Relaxed structures: amorphous Ga53Zn47 oxide

A learned potential made each cell by melting and quenching, and DFT then relaxed it at 0 K.

A cell of the glass, with its volume free (Ga24O57Zn21), relaxed in r2SCAN+rVV10:
102
Lattice="10.8198 0 0 0 10.8198 0 0 0 10.8198" pbc="T T T"
O 0.617 4.548 0.145
O 8.859 5.09 0.201
O 3.374 5.223 0.208
O 2.798 2.438 0.373
O 0.005 7.357 0.394
Ga 10.618 9.176 0.492
O 8.406 0.339 0.589
Zn 2.876 9.512 0.663
Zn 1.108 1.513 0.776
O 1.164 10.395 0.786
Ga 7.655 1.965 1.061
O 5.814 2.101 1.281
Ga 0.666 5.97 1.385
Zn 5.809 7.478 1.488
O 6.734 9.027 1.678
Ga 8.683 4.736 1.981
Zn 3.62 4.959 2.134
O 10.102 9.288 2.266
O 8.583 2.933 2.36
O 5.068 6.136 2.535
O 0.638 1.36 2.713
O 10.266 5.423 2.726
O 2.025 6.044 2.683
O 2.328 9.226 2.73
Zn 8.243 9.206 2.731
Ga 0.717 10.301 2.879
Zn 4.959 1.889 2.967
O 7.85 5.803 3.232
O 4.973 10.673 3.223
O 3.599 3.298 3.343
Zn 9.988 2.433 3.761
Zn 2.018 2.098 3.965
Ga 6.17 6.05 3.99
Ga 3.526 9.903 3.996
O 8.109 10.785 3.954
Zn 2.053 7.528 4.053
Ga 9.471 6.423 4.167
Zn 1.3 4.997 4.307
Ga 6.393 0.063 4.442
O 8.785 8.116 4.424
O 0.714 3.293 4.623
O 5.819 1.844 4.732
O 0.467 10.221 4.792
O 2.833 0.574 4.965
Ga 4.17 3.922 5.05
O 5.88 4.539 4.966
O 0.386 6.657 4.963
O 6.171 7.568 4.987
Zn 9.456 9.945 5.06
O 3.278 8.507 5.151
O 8.992 2.533 5.447
Zn 7.148 3.053 5.411
O 2.973 5.278 5.511
O 8.649 5.961 6.046
Ga 7.756 7.69 6.02
O 5.759 10.338 6.116
Zn 4.481 1.027 6.214
Zn 4.878 8.327 6.303
Ga 1.521 10.724 6.298
O 3.778 2.856 6.493
Zn 0.041 6.556 6.837
O 8.782 9.313 6.777
O 0.745 1.555 6.957
Ga 9.833 2.275 7.062
O 6.992 3.405 7.347
Ga 2.867 5.261 7.354
Ga 8.228 4.824 7.503
O 6.607 8.054 7.474
O 0.921 9.331 7.467
Zn 7.153 10.081 7.545
Ga 2.379 2.237 7.595
O 3.06 0.509 7.668
O 1.728 6.61 7.779
O 3.976 8.691 7.976
O 8.807 1.052 8.056
O 9.776 3.931 8.122
Ga 9.97 8.978 8.164
O 9.852 7.154 8.306
Ga 2.235 8.313 8.307
O 4.319 5.705 8.385
O 2.139 3.835 8.46
Zn 5.626 4.285 8.619
Zn 6.947 1.906 8.723
O 7.194 5.554 8.833
Zn 4.438 10.318 8.874
Ga 6.733 7.304 9.133
O 6.385 10.778 9.13
O 5.101 2.552 9.272
O 10.127 9.949 9.698
Ga 9.367 0.871 9.851
Ga 3.817 6.664 9.945
O 8.038 8.26 9.996
Ga 9.795 3.725 10.071
Zn 9.282 6.765 10.145
O 10.747 2.084 10.181
O 8.15 2.632 10.194
O 2.559 8.03 10.167
Ga 2.242 3.962 10.316
O 5.415 7.368 10.426
Ga 4.498 1.721 10.788
Zn 7.059 9.816 10.775
O 4.152 10.731 10.75

A cell of the glass, with its volume free (Ga24O57Zn21), relaxed in r2SCAN+rVV10:
102
Lattice="10.7457 0 0 0 10.7457 0 0 0 10.7457" pbc="T T T"
O 6.631 2.131 0.134
O 9.174 3.113 0.101
Ga 6.729 8.738 0.25
O 10.022 10.685 0.244
O 8.193 5.42 0.31
Zn 10.202 4.852 0.503
Ga 10.323 1.731 0.568
Ga 7.405 3.752 0.869
O 5.44 4.405 0.885
O 8.299 8.193 0.995
O 5.759 10.107 0.969
Ga 4.92 6.177 1.067
O 2.129 10.34 1.068
O 3.175 6.665 1.195
Ga 6.527 0.966 1.593
Zn 3.932 10.245 1.608
O 2.82 3.68 1.818
Zn 7.931 6.572 1.966
Zn 8.804 9.712 2.021
O 8.227 0.818 2.166
Ga 4.635 3.359 2.231
O 0.238 1.674 2.336
O 0.441 4.946 2.331
O 4.915 1.463 2.388
Ga 1.126 0 2.522
Zn 2.343 5.64 2.531
O 6.014 6.703 2.456
O 7.112 3.364 2.643
Zn 1.283 3.157 2.994
O 10.382 9.835 3.123
O 4.302 9.082 3.165
O 8.636 5.648 3.453
Ga 5.867 8.197 3.468
O 7.408 9.221 3.544
Zn 9.213 1.259 3.76
Ga 10.416 5.804 3.783
O 2.255 0.136 3.97
O 4.58 3.591 4.056
O 0.646 7.412 4.075
Ga 7.867 3.961 4.219
Zn 5.256 1.751 4.372
O 2.671 5.642 4.466
O 9.473 3.015 4.558
Ga 10.437 8.902 4.703
Ga 3.565 9.747 4.687
O 1.674 3.022 4.881
O 6.839 2.459 5.287
Ga 3.262 4.034 5.278
O 6.085 7.822 5.285
O 8.955 0.068 5.369
Ga 7.644 9.112 5.388
O 4.537 0.363 5.482
O 10.64 5.3 5.543
Ga 1.874 6.947 5.476
Zn 1.642 0.774 5.662
O 7.368 5.041 5.774
O 9.118 8.002 5.77
O 3.047 8.408 5.818
Ga 0.011 3.438 5.903
O 0.574 9.761 6.037
Ga 6.021 6.285 6.2
Zn 7.555 1.145 6.424
Zn 8.998 5.963 6.425
O 4.537 5.215 6.523
O 0.366 1.714 6.74
O 4.076 2.862 6.72
Zn 6.062 3.61 6.667
O 6.816 10.114 6.658
Ga 10.052 0.191 6.968
Ga 4.001 1.076 7.136
O 1.323 7.168 7.232
O 2.528 0.07 7.437
O 1.843 4.183 7.476
Zn 10.357 8.136 7.623
Ga 2.56 8.9 7.648
O 9.991 3.857 7.711
O 6.54 6.663 7.961
O 8.649 1.161 8.063
Ga 3.567 4.423 8.059
Zn 0.491 5.476 8.232
O 4.474 8.782 8.213
Ga 5.931 9.916 8.203
O 9.468 6.523 8.257
Zn 0.836 2.682 8.399
O 5.284 0.905 8.473
O 6.714 3.571 8.51
O 10.312 9.827 8.46
Zn 8.603 3.009 8.728
Ga 4.987 7.132 8.825
O 3.632 5.985 9.091
Zn 7.89 6.167 9.282
O 1.956 8.575 9.408
O 7.232 9.427 9.38
Ga 5.524 2.502 9.468
O 3.822 3.2 9.477
Zn 8.797 10.504 9.484
O 1.026 2.162 10.197
O 1.026 5.23 10.19
Zn 2.205 6.847 10.225
Zn 0.965 9.994 10.179
O 5.735 7.252 10.522
Zn 2.287 3.606 10.691

A cell of the glass, with its volume free (Ga24O58Zn22), relaxed in r2SCAN+rVV10:
104
Lattice="10.8116 0 0 0 10.8116 0 0 0 10.8116" pbc="T T T"
Zn 9.933 4.038 0.112
O 3.364 3.124 0.154
Zn 2.425 4.786 0.467
O 4.978 5.984 0.456
O 2.353 6.753 0.499
Zn 4.07 7.829 0.6
O 9.914 10.654 0.825
O 8.227 4.694 0.888
Ga 8.311 9.599 0.914
O 3.407 9.743 0.895
Zn 5.381 10.55 0.897
O 10.386 6.336 1.09
Ga 7.06 3.379 1.554
O 10.502 2.813 1.721
Zn 3.975 2.659 1.89
Ga 8.76 6.224 2.047
Ga 1.192 6.854 1.956
Ga 10.602 1.003 2.107
O 6.833 9.967 2.063
O 5.451 3.95 2.272
Ga 5.365 5.838 2.268
O 4.599 0.878 2.441
O 1.627 5.081 2.406
O 4.917 7.823 2.416
O 8.669 8.228 2.389
Ga 3.087 10.451 2.549
O 1.631 0.853 2.714
O 7.078 6.375 2.783
Ga 6.748 8.301 2.936
O 1.02 8.398 2.901
O 7.581 2.403 3.019
Ga 0.213 4.083 2.993
O 9.634 5.252 3.514
Zn 10.037 9.003 3.462
O 9.935 0.172 3.632
O 3.224 3.043 3.6
Zn 5.983 1.461 3.715
O 4.811 5.828 4.122
Zn 3.928 7.777 4.087
Ga 1.961 1.921 4.23
O 3.205 9.684 4.247
O 0.484 2.999 4.49
Zn 7.634 3.753 4.58
Ga 4.312 4.124 4.584
O 6.327 8.386 4.77
Zn 1.401 8.606 4.893
O 5.805 3.142 5.08
O 2.445 7.056 5.079
O 9.948 7.832 5.102
Ga 9.359 0.911 5.188
Ga 9.497 6.077 5.211
O 5.692 0.49 5.46
Zn 6.161 6.512 5.472
O 8.806 2.618 5.632
O 7.767 5.49 5.667
O 8.479 10.228 5.838
Zn 3.864 10.662 5.833
O 2.438 1.344 5.908
Ga 6.698 9.8 5.874
O 3.284 4.415 6.074
Ga 10.557 3.165 6.226
O 0.612 9.524 6.381
O 10.351 5.034 6.518
Ga 3.04 6.163 6.528
O 10.574 1.212 6.681
Zn 5.897 2.216 6.735
Ga 9.686 8.955 6.71
O 4.734 6.926 6.806
Ga 1.41 0.178 7.187
Zn 2.903 2.909 7.167
O 8.559 7.729 7.492
O 3.112 10.236 7.537
O 1.041 3.288 7.648
O 6.183 9.513 7.635
Zn 8.286 5.835 7.751
O 7.253 1.632 8.022
Zn 9.17 1.026 8.125
O 4.541 2.647 8.095
O 2.016 6.13 8.066
Ga 5.127 8.032 8.199
Ga 0.565 5.013 8.312
O 9.345 9.969 8.445
O 7.125 4.621 8.668
Zn 6.206 0.232 8.891
Ga 7.842 8.709 9.002
O 1.274 0.549 9.142
O 9.835 5.702 9.112
O 6.526 7.339 9.132
Ga 7.675 3.008 9.255
Zn 2.201 7.472 9.42
Zn 0.844 2.371 9.478
O 9.456 2.542 9.461
O 3.873 8.417 9.465
Zn 3.161 10.333 9.542
O 0.574 8.36 9.716
Ga 4.691 2.481 9.909
Zn 10.709 10.129 9.915
O 4.711 0.626 10.049
O 0.916 4.176 10.121
Zn 6.349 5.676 10.057
Ga 10.157 7.13 10.225
O 7.181 10.083 10.239
O 8.665 8.082 10.591
O 6.464 2.707 10.669

A cell of the glass, with its volume free (Ga24O57Zn21), relaxed in r2SCAN+rVV10:
102
Lattice="10.7842 0 0 0 10.7842 0 0 0 10.7842" pbc="T T T"
Zn 8.412 6.896 0.024
O 0.302 2.822 0.409
O 6.819 5.811 0.357
Ga 1.773 3.963 0.516
O 0.967 7.582 0.615
O 4.706 0.377 0.678
O 6.143 2.928 0.657
Zn 9.444 3.851 0.667
Ga 4.502 2.162 0.916
O 8.073 10.277 1.046
O 3.917 5.777 1.366
Ga 5.606 6.462 1.556
Zn 2.522 7.045 1.738
O 2.826 9.073 1.653
O 8.632 7.556 1.804
O 5.705 8.301 1.76
Ga 4.583 9.77 1.869
Zn 10.546 7.56 2.241
O 8.367 3.965 2.267
O 9.78 1.466 2.367
O 1.829 3.953 2.389
Ga 9.295 10.513 2.391
Zn 0.816 2.156 2.481
Zn 6.441 3.484 2.578
O 4.543 2.811 2.683
Zn 7.334 8.715 2.719
O 0.033 9.479 2.655
O 2.212 0.963 2.788
Zn 3.721 4.574 2.945
Zn 8.373 5.917 2.929
Ga 1.778 9.997 2.941
O 10.302 5.775 2.95
O 6.18 5.461 3.088
Ga 9.072 2.747 3.474
O 2.051 6.452 3.535
O 4.823 10.562 3.491
Ga 0.83 4.884 3.798
Zn 3.81 1.401 3.86
O 8.26 10.139 3.959
O 10.663 3.153 4.275
O 7.689 7.315 4.275
O 7.514 2.403 4.407
O 2.438 9.379 4.54
O 4.803 7.617 4.698
Ga 6.168 6.388 4.762
O 3.958 5.012 4.858
Ga 3.216 6.748 4.922
Zn 8.943 8.517 5.074
Zn 4.461 9.532 5.079
O 10.662 7.678 5.272
Ga 7.695 0.723 5.357
O 3.683 2.135 5.631
O 1.326 4.593 5.659
Ga 1.236 8.78 5.764
O 6.182 10.579 5.941
Ga 3.088 3.849 5.978
O 9.409 1.066 6.134
Zn 7.461 3.605 6.124
O 6.49 5.21 6.126
Zn 10.735 2.774 6.306
O 2.319 7.342 6.449
Zn 0.59 6.218 6.468
Zn 5.062 1.441 6.845
O 8.893 9.162 6.934
O 6.88 2.016 7.04
O 0.901 10.122 6.967
O 4.206 9.376 7.102
O 9.238 3.675 7.21
O 6.785 7.718 7.204
Ga 6.104 9.39 7.381
Ga 9.95 10.589 7.365
O 3.067 4.003 7.776
Ga 6.097 5.961 7.814
O 10.285 6.391 8.017
Ga 8.59 7.621 7.967
O 1.02 2 8.13
Ga 3.316 8.043 8.124
Zn 2.176 0.017 8.182
O 4.408 6.609 8.19
Zn 8.252 2.08 8.349
O 3.852 1.068 8.395
O 7.81 5.987 8.633
Ga 2.727 2.522 8.74
Ga 9.262 4.843 8.669
O 5.543 4.412 8.861
O 1.579 7.965 8.923
O 9.317 0.515 9.05
O 6.585 10.232 8.993
Zn 3.726 5.167 9.237
O 8.855 8.39 9.641
Zn 4.77 10.567 9.649
O 8.363 3.454 9.778
Ga 0.62 6.587 9.757
O 3.737 8.955 9.789
Zn 0.188 1.364 9.912
Ga 8.146 10.045 10.032
O 1.423 10.686 10.032
O 1.949 5.273 10.055
Ga 6.668 4.184 10.243
O 9.929 5.516 10.399
Ga 2.005 9.026 10.542
O 3.138 2.86 10.589

A cell of the glass, with its volume free (Ga24O57Zn21), relaxed in r2SCAN+rVV10:
102
Lattice="10.7154 0 0 0 10.7154 0 0 0 10.7154" pbc="T T T"
O 0.295 1.783 0.103
O 7.821 4.37 0.333
O 5.244 7.425 0.297
Ga 6.085 5.612 0.365
Zn 9.325 8.484 0.391
Ga 1.68 9.199 0.446
O 8.18 0.813 0.587
O 4.701 4.505 0.923
Zn 1.007 6.507 1.161
Zn 1.909 1.812 1.332
O 9.768 6.655 1.337
Ga 9.724 1.364 1.428
O 2.178 10.642 1.443
O 5.431 0.493 1.464
Ga 5.131 2.371 1.465
O 8.019 8.823 1.71
O 6.727 6.185 2.007
Ga 7.029 10.376 1.954
O 3.42 2.652 2.19
Ga 5.492 7.544 2.213
O 1.303 8.3 2.205
Zn 7.935 3.963 2.292
O 1.572 5.128 2.311
O 9.679 2.921 2.435
Zn 3.492 4.794 2.47
O 10.197 10.704 2.605
O 6.392 2.925 2.69
Zn 8.299 7.123 2.748
O 3.975 6.738 2.845
O 5.812 9.15 3.014
Zn 10.62 4.831 3.085
Ga 1.317 10.271 3.135
Ga 2.582 7.749 3.422
O 7.681 0.6 3.463
O 1.509 1.496 3.462
O 8.822 5.246 3.517
O 2.962 9.534 3.919
Ga 3.111 2.196 4.143
Zn 10.646 2.445 4.099
Ga 4.681 10.077 4.148
Ga 6.584 1.922 4.274
Ga 9.289 10.617 4.265
O 4.751 1.216 4.363
O 3.516 4.065 4.484
O 7.239 7.023 4.598
O 0.351 4.134 4.945
O 0.455 9.81 4.882
O 2.158 7.027 5.045
O 6.66 3.89 5.119
Ga 7.831 5.348 5.075
O 9.811 1.319 5.428
Zn 2.045 5.124 5.368
O 8.439 9.5 5.453
Ga 4.944 4.224 5.653
Ga 6.888 8.456 5.652
O 5.187 9.122 5.685
O 2.343 1.967 5.909
O 6.961 1.35 6.038
Zn 0.912 0.64 6.051
Zn 0.971 8.242 6.054
Zn 3.923 7.721 6.247
O 4.785 5.917 6.329
O 8.821 5.265 6.643
Ga 10.451 4.334 6.712
Zn 8.695 1.801 7.005
O 4.647 3.16 7.187
O 1.225 5.313 7.162
O 2.516 8.535 7.249
Ga 9.05 9.293 7.202
Ga 5.737 1.616 7.357
O 10.316 8.007 7.381
O 7.512 8.181 7.419
Ga 2.926 2.137 7.641
O 10.109 2.894 7.797
O 4.226 0.684 7.947
Zn 8.887 6.711 7.88
O 1.532 0.483 7.965
Ga 4.903 5.821 8.143
Ga 2.971 10.001 8.151
O 9.146 0.081 8.297
O 4.889 7.687 8.378
O 7.204 1.931 8.546
Zn 1.459 6.088 8.87
O 2.317 2.955 9.157
O 6.215 5.154 9.212
O 3.408 5.664 9.234
Zn 6.622 8.135 9.24
Zn 0.184 0.364 9.339
Zn 0.397 3.255 9.453
Ga 7.771 0.445 9.556
O 6.419 9.992 9.629
Zn 6.723 3.331 9.731
O 8.361 7.12 9.737
O 10.696 5.118 9.838
Ga 3.75 7.585 9.886
O 3.334 9.552 9.946
Zn 3.71 3.851 10.085
O 5.076 2.298 10.277
Zn 4.821 0.164 10.355
O 1.937 7.415 10.408
O 0.026 9.502 10.404
Ga 9.123 5.643 10.63
